Relaxed structures from a DFT study of Te on Si's site at the 30° Shockley partial in Si (Fd-3m)

They can include metastable forms and reference structures, such as a clean host or a free molecule. Learned potentials proposed many of the starting structures, and made any amorphous part.

The defect in the dipole's cell (Si575Te, charge -2), relaxed in r2SCAN:
576
Lattice="20.5541 -18.8822 0.9265 19.5229 18.8822 -0.7957 0 0 15.3992" pbc="T T T"
Si 11.987 9.032 -0.317
Si 27.56 9.824 -0.268
Si 16.49 5.889 -0.157
Si 25.371 6.67 -0.18
Si 25.355 9.019 -0.189
Si 14.227 9.811 -0.209
Si 14.254 12.178 -0.186
Si 16.544 3.532 -0.086
Si 23.214 3.533 -0.073
Si 23.16 5.884 -0.132
Si 18.715 6.669 -0.13
Si 18.698 9.025 -0.146
Si 20.922 9.807 -0.141
Si 20.936 12.163 -0.112
Si 23.156 12.948 -0.136
Si 16.497 12.953 -0.123
Si 23.196 15.304 -0.068
Si 21.007 2.741 -0.049
Si 16.561 15.312 -0.047
Si 18.804 16.107 -0.022
Si 12.382 -0.416 0.15
Si 18.908 -0.4 0.087
Si 14.551 0.387 0.078
Si 21.11 0.388 0.069
Si 16.845 -3.541 0.215
Si 19.051 -2.752 0.191
Si 12.429 -2.783 0.274
Si 25.75 -2.737 0.261
Si 28.092 -6.648 0.409
Si 10.289 -6.038 0.436
Si 10.289 -3.729 0.44
Si 30.332 -3.427 0.443
Si 30.33 -5.824 0.51
Si 8.047 -6.727 0.555
Si 5.881 -2.775 0.672
Si 32.639 -2.768 0.804
Te 30.888 0.587 0.808
Si 5.959 -0.394 0.85
Si 3.796 0.408 0.941
Si 39.555 -0.407 1.071
Si 37.362 0.394 1.121
Si 33.146 -0.468 1.189
Si 4.071 2.763 1.164
Si 6.339 3.53 1.247
Si 6.382 5.895 1.325
Si 33.158 3.613 1.396
Si 33.137 5.955 1.462
Si 8.63 6.653 1.521
Si 30.913 3.033 1.571
Si 28.687 6.72 1.606
Si 28.682 9.057 1.633
Si 10.872 9.847 1.582
Si 9.192 -0.627 1.722
Si 10.951 2.692 1.681
Si 13.13 5.88 1.679
Si 26.494 5.892 1.734
Si 15.349 9.032 1.73
Si 24.246 9.798 1.745
Si 13.172 3.517 1.763
Si 26.54 3.537 1.794
Si 19.831 5.881 1.803
Si 15.359 6.67 1.753
Si 22.048 6.665 1.794
Si 22.029 9.017 1.78
Si 17.582 9.81 1.775
Si 24.252 12.147 1.771
Si 17.602 12.169 1.805
Si 19.833 12.953 1.822
Si 17.67 2.742 1.86
Si 24.337 2.746 1.851
Si 19.887 3.527 1.866
Si 19.888 15.31 1.896
Si 22.115 16.106 1.881
Si 15.596 -0.405 2.049
Si 22.255 -0.4 1.989
Si 28.801 -0.393 2.006
Si 11.251 0.367 2.046
Si 17.799 0.39 2.01
Si 24.454 0.395 1.957
Si 17.965 -16.117 2.089
Si 20.194 -15.322 2.076
Si 20.179 -3.538 2.123
Si 15.731 -2.758 2.139
Si 22.395 -2.752 2.13
Si 20.244 -12.964 2.152
Si 15.829 -12.158 2.195
Si 22.475 -12.179 2.172
Si 15.826 -9.809 2.228
Si 22.493 -9.818 2.204
Si 18.043 -9.029 2.197
Si 18.021 -6.677 2.188
Si 24.716 -6.671 2.232
Si 13.575 -5.911 2.248
Si 20.237 -5.892 2.181
Si 13.533 -3.559 2.2
Si 26.904 -3.505 2.222
Si 11.385 -9.069 2.345
Si 24.727 -9.034 2.252
Si 26.948 -5.875 2.309
Si 9.175 -2.887 2.332
Si 29.15 -2.708 2.322
Si 29.199 -9.847 2.405
Si 11.378 -6.73 2.372
Si 31.441 -6.652 2.472
Si 6.941 -5.958 2.499
Si 6.965 -3.619 2.547
Si 33.694 -5.912 2.66
Si 7.262 0.364 2.7
Si 33.744 -3.551 2.75
Si 36.009 -2.774 2.812
Si 2.725 -0.408 2.859
Si 0.536 0.398 2.91
Si 36.249 -0.413 3.035
Si 34.073 0.401 3.186
Si 7.484 2.705 3.155
Si 34.178 2.773 3.309
Si 32.023 6.699 3.414
Si 9.753 3.435 3.539
Si 9.753 5.827 3.478
Si 29.796 5.96 3.508
Si 11.986 9.033 3.533
Si 29.806 3.623 3.58
Si 11.986 6.653 3.578
Si 14.224 9.815 3.645
Si 27.575 9.811 3.582
Si 14.313 2.733 3.728
Si 27.643 2.757 3.725
Si 16.485 5.883 3.694
Si 23.17 5.882 3.716
Si 18.71 6.666 3.72
Si 25.382 6.671 3.667
Si 18.698 9.024 3.702
Si 25.362 9.021 3.658
Si 20.922 9.808 3.707
Si 14.247 12.184 3.673
Si 20.941 12.165 3.735
Si 23.165 12.95 3.711
Si 16.489 12.957 3.732
Si 21.016 2.741 3.799
Si 16.536 3.526 3.765
Si 23.224 3.529 3.775
Si 16.546 15.316 3.813
Si 23.218 15.307 3.776
Si 18.787 16.107 3.833
Si 18.946 -0.4 3.927
Si 25.55 -0.388 3.904
Si 21.146 0.388 3.909
Si 27.756 0.407 3.941
Si 21.281 -16.116 3.994
Si 16.874 -15.319 4.037
Si 23.524 -15.323 4.023
Si 19.058 -2.754 4.039
Si 14.442 0.384 3.957
Si 16.913 -12.963 4.108
Si 23.581 -12.963 4.1
Si 19.136 -12.177 4.085
Si 19.149 -9.82 4.119
Si 21.373 -9.036 4.126
Si 21.356 -6.679 4.113
Si 16.906 -5.899 4.114
Si 23.581 -5.895 4.143
Si 16.852 -3.547 4.063
Si 23.529 -3.537 4.074
Si 12.423 -2.779 4.131
Si 25.748 -2.735 4.115
Si 12.232 -0.434 4.054
Si 25.823 -12.187 4.167
Si 12.507 -9.848 4.238
Si 25.847 -9.819 4.191
Si 14.713 -9.04 4.164
Si 14.696 -6.69 4.161
Si 28.085 -9.034 4.304
Si 28.088 -6.655 4.26
Si 10.247 -5.919 4.293
Si 10.232 -3.558 4.303
Si 30.335 -3.442 4.316
Si 8.046 -6.726 4.406
Si 30.323 -5.83 4.362
Si 5.922 -2.794 4.513
Si 6.139 -0.432 4.638
Si 32.613 -2.718 4.658
Si 3.932 0.39 4.744
Si 30.778 0.566 4.733
Si 39.488 -0.407 4.946
Si 32.862 -0.381 5.039
Si 37.292 0.393 5.011
Si 4.09 2.755 5.003
Si 6.353 3.52 5.08
Si 6.39 5.889 5.165
Si 33.096 3.592 5.26
Si 33.126 5.931 5.321
Si 30.914 2.782 5.43
Si 8.634 6.651 5.366
Si 10.872 9.848 5.432
Si 10.924 2.678 5.546
Si 13.12 5.869 5.531
Si 28.701 6.691 5.477
Si 28.69 9.035 5.487
Si 13.157 3.502 5.617
Si 26.534 3.544 5.648
Si 19.833 5.881 5.649
Si 26.493 5.894 5.587
Si 15.353 6.662 5.603
Si 22.05 6.664 5.638
Si 15.348 9.025 5.578
Si 22.029 9.016 5.626
Si 17.581 9.807 5.623
Si 24.246 9.795 5.592
Si 24.249 12.144 5.623
Si 17.606 12.166 5.65
Si 17.675 2.742 5.706
Si 24.335 2.743 5.708
Si 19.889 3.527 5.711
Si 19.837 12.953 5.667
Si 19.896 15.31 5.736
Si 22.125 16.107 5.719
Si 28.964 -0.36 5.842
Si 17.82 0.39 5.831
Si 24.445 0.389 5.828
Si 17.949 -16.119 5.948
Si 20.18 -15.322 5.931
Si 15.627 -0.407 5.854
Si 22.247 -0.402 5.856
Si 20.236 -12.965 6.004
Si 15.815 -12.168 6.048
Si 22.467 -12.178 6.024
Si 18.039 -9.033 6.049
Si 18.018 -6.68 6.042
Si 20.235 -5.895 6.032
Si 13.539 -3.564 6.048
Si 20.177 -3.54 5.975
Si 15.736 -2.76 5.98
Si 22.392 -2.754 5.981
Si 11.1 0.347 5.994
Si 15.822 -9.817 6.081
Si 22.489 -9.819 6.055
Si 24.721 -9.038 6.104
Si 24.712 -6.676 6.082
Si 13.579 -5.917 6.09
Si 26.904 -3.517 6.073
Si 11.387 -9.078 6.167
Si 11.382 -6.74 6.171
Si 26.941 -5.88 6.156
Si 29.129 -2.693 6.167
Si 29.2 -9.849 6.253
Si 31.439 -6.652 6.322
Si 9.149 -2.876 6.308
Si 6.936 -5.961 6.351
Si 6.949 -3.624 6.424
Si 33.684 -5.886 6.514
Si 33.725 -3.515 6.594
Si 7.105 0.394 6.649
Si 35.991 -2.761 6.671
Si 2.78 -0.405 6.651
Si 0.585 0.397 6.713
Si 36.147 -0.4 6.924
Si 9.152 -0.623 6.964
Si 33.931 0.409 7.021
Si 7.457 2.724 7.024
Si 34.155 2.77 7.157
Si 9.747 5.832 7.331
Si 32.018 6.71 7.266
Si 9.739 3.445 7.395
Si 29.837 3.557 7.391
Si 29.814 5.909 7.384
Si 11.983 6.653 7.429
Si 11.987 9.032 7.381
Si 27.567 9.811 7.419
Si 16.49 5.887 7.541
Si 25.374 6.671 7.515
Si 25.357 9.018 7.507
Si 14.226 9.815 7.49
Si 14.252 12.183 7.509
Si 14.326 2.732 7.573
Si 21.007 2.74 7.649
Si 27.646 2.763 7.573
Si 16.544 3.531 7.612
Si 23.214 3.53 7.623
Si 23.163 5.882 7.564
Si 18.714 6.668 7.567
Si 18.699 9.024 7.55
Si 20.923 9.806 7.555
Si 20.937 12.162 7.584
Si 23.157 12.948 7.56
Si 16.496 12.955 7.575
Si 16.561 15.314 7.647
Si 23.199 15.303 7.627
Si 27.779 0.413 7.708
Si 18.805 16.106 7.677
Si 21.292 -16.118 7.834
Si 12.383 -0.417 7.848
Si 18.91 -0.401 7.784
Si 25.585 -0.396 7.757
Si 14.552 0.386 7.776
Si 21.112 0.386 7.761
Si 16.856 -15.323 7.894
Si 23.534 -15.326 7.861
Si 23.586 -12.966 7.942
Si 19.13 -12.18 7.937
Si 16.844 -3.544 7.914
Si 23.526 -3.539 7.925
Si 19.051 -2.754 7.889
Si 16.907 -12.967 7.959
Si 25.828 -12.195 8.011
Si 19.148 -9.822 7.969
Si 25.848 -9.825 8.038
Si 14.707 -9.04 8.015
Si 21.372 -9.037 7.977
Si 14.687 -6.69 8.013
Si 21.356 -6.68 7.964
Si 16.898 -5.898 7.966
Si 23.58 -5.896 7.992
Si 12.429 -2.785 7.973
Si 25.747 -2.745 7.963
Si 12.492 -9.826 8.091
Si 28.083 -6.658 8.109
Si 10.29 -6.041 8.133
Si 10.29 -3.731 8.138
Si 28.084 -9.037 8.153
Si 8.05 -6.736 8.247
Si 30.318 -5.833 8.213
Si 30.319 -3.445 8.157
Si 5.883 -2.773 8.366
Si 32.589 -2.709 8.522
Si 5.965 -0.394 8.542
Si 3.804 0.409 8.63
Si 39.557 -0.409 8.761
Si 37.364 0.394 8.804
Si 4.074 2.764 8.86
Si 6.341 3.53 8.945
Si 32.803 -0.366 8.968
Si 6.383 5.895 9.023
Si 33.107 3.602 9.121
Si 33.129 5.941 9.17
Si 8.63 6.652 9.22
Si 28.685 6.726 9.298
Si 28.681 9.062 9.327
Si 10.873 9.845 9.281
Si 9.193 -0.627 9.419
Si 10.951 2.692 9.38
Si 30.895 2.876 9.352
Si 13.13 5.879 9.378
Si 26.49 5.902 9.433
Si 15.351 9.03 9.425
Si 24.246 9.799 9.441
Si 13.173 3.517 9.462
Si 26.529 3.552 9.49
Si 19.831 5.882 9.5
Si 15.361 6.668 9.45
Si 22.048 6.666 9.488
Si 22.029 9.018 9.477
Si 17.584 9.808 9.472
Si 24.252 12.148 9.468
Si 17.607 12.167 9.498
Si 19.837 12.951 9.518
Si 17.67 2.742 9.559
Si 24.331 2.748 9.551
Si 19.886 3.527 9.563
Si 19.897 15.307 9.589
Si 22.122 16.105 9.576
Si 15.595 -0.405 9.746
Si 22.241 -0.401 9.688
Si 28.809 -0.373 9.677
Si 11.251 0.366 9.745
Si 17.797 0.39 9.706
Si 24.435 0.394 9.652
Si 17.967 -16.119 9.786
Si 20.194 -15.322 9.774
Si 20.176 -3.54 9.823
Si 15.731 -2.758 9.838
Si 22.39 -2.753 9.829
Si 20.243 -12.966 9.85
Si 15.819 -12.163 9.899
Si 22.473 -12.181 9.871
Si 15.823 -9.814 9.929
Si 22.49 -9.822 9.903
Si 18.04 -9.032 9.897
Si 18.019 -6.679 9.888
Si 24.709 -6.679 9.933
Si 13.575 -5.911 9.947
Si 20.235 -5.894 9.881
Si 13.533 -3.558 9.899
Si 26.894 -3.524 9.927
Si 11.385 -9.067 10.044
Si 24.722 -9.041 9.952
Si 26.938 -5.886 10.008
Si 9.175 -2.887 10.029
Si 29.118 -2.7 10.014
Si 30.877 0.619 9.974
Si 29.199 -9.848 10.105
Si 11.378 -6.729 10.071
Si 31.444 -6.656 10.167
Si 6.941 -5.957 10.189
Si 6.965 -3.618 10.241
Si 33.695 -5.901 10.352
Si 33.743 -3.536 10.422
Si 7.262 0.363 10.398
Si 36.014 -2.774 10.505
Si 2.744 -0.409 10.547
Si 0.562 0.399 10.589
Si 36.288 -0.418 10.719
Si 34.116 0.382 10.812
Si 7.485 2.705 10.854
Si 34.198 2.762 10.993
Si 32.023 6.714 11.114
Si 9.754 3.434 11.238
Si 29.78 3.72 11.236
Si 9.754 5.826 11.178
Si 29.778 6.03 11.228
Si 11.988 9.032 11.232
Si 11.987 6.652 11.278
Si 14.228 9.811 11.339
Si 27.568 9.828 11.27
Si 14.313 2.733 11.428
Si 27.637 2.774 11.413
Si 16.486 5.884 11.392
Si 23.164 5.887 11.413
Si 18.711 6.667 11.419
Si 25.375 6.679 11.364
Si 18.698 9.024 11.401
Si 25.358 9.029 11.358
Si 20.923 9.808 11.406
Si 14.254 12.178 11.358
Si 20.943 12.165 11.434
Si 16.497 12.949 11.426
Si 23.166 12.95 11.41
Si 21.011 2.744 11.498
Si 16.537 3.526 11.464
Si 23.218 3.535 11.471
Si 16.562 15.307 11.496
Si 23.22 15.307 11.476
Si 18.802 16.104 11.526
Si 18.938 -0.398 11.626
Si 25.496 -0.396 11.613
Si 21.135 0.39 11.606
Si 27.665 0.407 11.554
Si 21.29 -16.116 11.688
Si 16.885 -15.317 11.734
Si 23.53 -15.321 11.72
Si 19.056 -2.752 11.738
Si 14.443 0.384 11.656
Si 16.919 -12.961 11.806
Si 23.584 -12.962 11.798
Si 19.14 -12.175 11.784
Si 19.15 -9.819 11.818
Si 21.374 -9.036 11.826
Si 21.354 -6.679 11.814
Si 16.907 -5.897 11.814
Si 23.578 -5.897 11.843
Si 16.851 -3.545 11.763
Si 23.521 -3.541 11.776
Si 12.422 -2.778 11.83
Si 25.738 -2.74 11.815
Si 12.232 -0.433 11.753
Si 25.825 -12.187 11.866
Si 12.508 -9.836 11.94
Si 25.848 -9.819 11.89
Si 14.714 -9.033 11.864
Si 14.697 -6.684 11.86
Si 28.086 -9.034 12.004
Si 28.089 -6.654 11.959
Si 10.246 -5.915 11.991
Si 10.231 -3.554 12.003
Si 30.335 -3.447 11.995
Si 8.041 -6.713 12.1
Si 30.327 -5.835 12.057
Si 5.924 -2.795 12.211
Si 32.626 -2.735 12.345
Si 6.14 -0.433 12.338
Si 3.933 0.39 12.444
Si 30.908 0.616 12.435
Si 39.543 -0.412 12.626
Si 32.975 -0.403 12.71
Si 37.369 0.398 12.663
Si 4.092 2.755 12.703
Si 6.354 3.519 12.78
Si 33.13 3.61 12.938
Si 6.391 5.889 12.865
Si 33.139 5.949 13.015
Si 30.922 2.88 13.069
Si 8.635 6.651 13.066
Si 10.874 9.847 13.132
Si 10.923 2.678 13.246
Si 13.121 5.87 13.231
Si 28.667 6.761 13.165
Si 28.674 9.087 13.187
Si 13.157 3.502 13.317
Si 26.528 3.55 13.339
Si 26.483 5.905 13.286
Si 15.354 6.662 13.302
Si 22.049 6.666 13.339
Si 15.349 9.025 13.276
Si 22.028 9.017 13.328
Si 17.583 9.806 13.323
Si 24.245 9.798 13.294
Si 24.247 12.146 13.325
Si 17.608 12.165 13.35
Si 28.937 -0.344 13.407
Si 17.674 2.745 13.406
Si 24.327 2.753 13.405
Si 19.889 3.53 13.413
Si 19.832 5.883 13.35
Si 19.838 12.952 13.367
Si 19.898 15.309 13.437
Si 22.127 16.107 13.42
Si 17.819 0.393 13.533
Si 24.411 0.401 13.526
Si 17.973 -16.115 13.637
Si 20.198 -15.317 13.627
Si 15.627 -0.404 13.555
Si 22.223 -0.401 13.556
Si 20.245 -12.96 13.701
Si 15.827 -12.156 13.744
Si 22.474 -12.173 13.723
Si 18.043 -9.029 13.748
Si 18.019 -6.676 13.742
Si 20.235 -5.893 13.733
Si 13.54 -3.559 13.748
Si 20.174 -3.539 13.675
Si 15.736 -2.757 13.68
Si 22.388 -2.752 13.682
Si 11.098 0.347 13.695
Si 15.826 -9.808 13.779
Si 22.494 -9.814 13.754
Si 24.727 -9.031 13.804
Si 24.718 -6.668 13.782
Si 13.58 -5.911 13.789
Si 26.911 -3.502 13.772
Si 29.145 -2.672 13.84
Si 11.385 -9.065 13.866
Si 11.382 -6.73 13.872
Si 26.951 -5.869 13.856
Si 29.202 -9.848 13.953
Si 31.444 -6.652 14.018
Si 9.148 -2.874 14.009
Si 6.934 -5.959 14.053
Si 6.947 -3.622 14.126
Si 33.697 -5.91 14.203
Si 33.753 -3.547 14.268
Si 36.018 -2.776 14.355
Si 2.784 -0.405 14.357
Si 0.59 0.397 14.419
Si 7.1 0.392 14.353
Si 36.279 -0.418 14.567
Si 34.109 0.398 14.641
Si 9.15 -0.622 14.666
Si 7.455 2.723 14.725
Si 34.188 2.769 14.83
Si 29.804 3.654 15.024
Si 9.746 5.832 15.032
Si 29.795 5.988 15.048
Si 32.023 6.725 14.956
Si 9.738 3.444 15.095
Si 11.983 6.653 15.129
Si 14.326 2.734 15.274
Si 27.647 2.765 15.26
Si 25.566 -0.392 15.435
Si 27.768 0.401 15.36
Si 21.296 -16.116 15.536
Si 16.882 -15.316 15.582
Si 23.537 -15.324 15.562
Si 23.588 -12.964 15.643
Si 19.14 -12.175 15.635
Si 23.528 -3.536 15.623
Si 16.918 -12.959 15.654
Si 25.831 -12.191 15.711
Si 19.152 -9.818 15.668
Si 25.852 -9.82 15.738
Si 14.711 -9.033 15.713
Si 21.376 -9.033 15.677
Si 14.688 -6.684 15.713
Si 21.359 -6.677 15.663
Si 16.899 -5.894 15.666
Si 23.584 -5.892 15.692
Si 12.495 -9.813 15.788
Si 28.09 -9.031 15.853
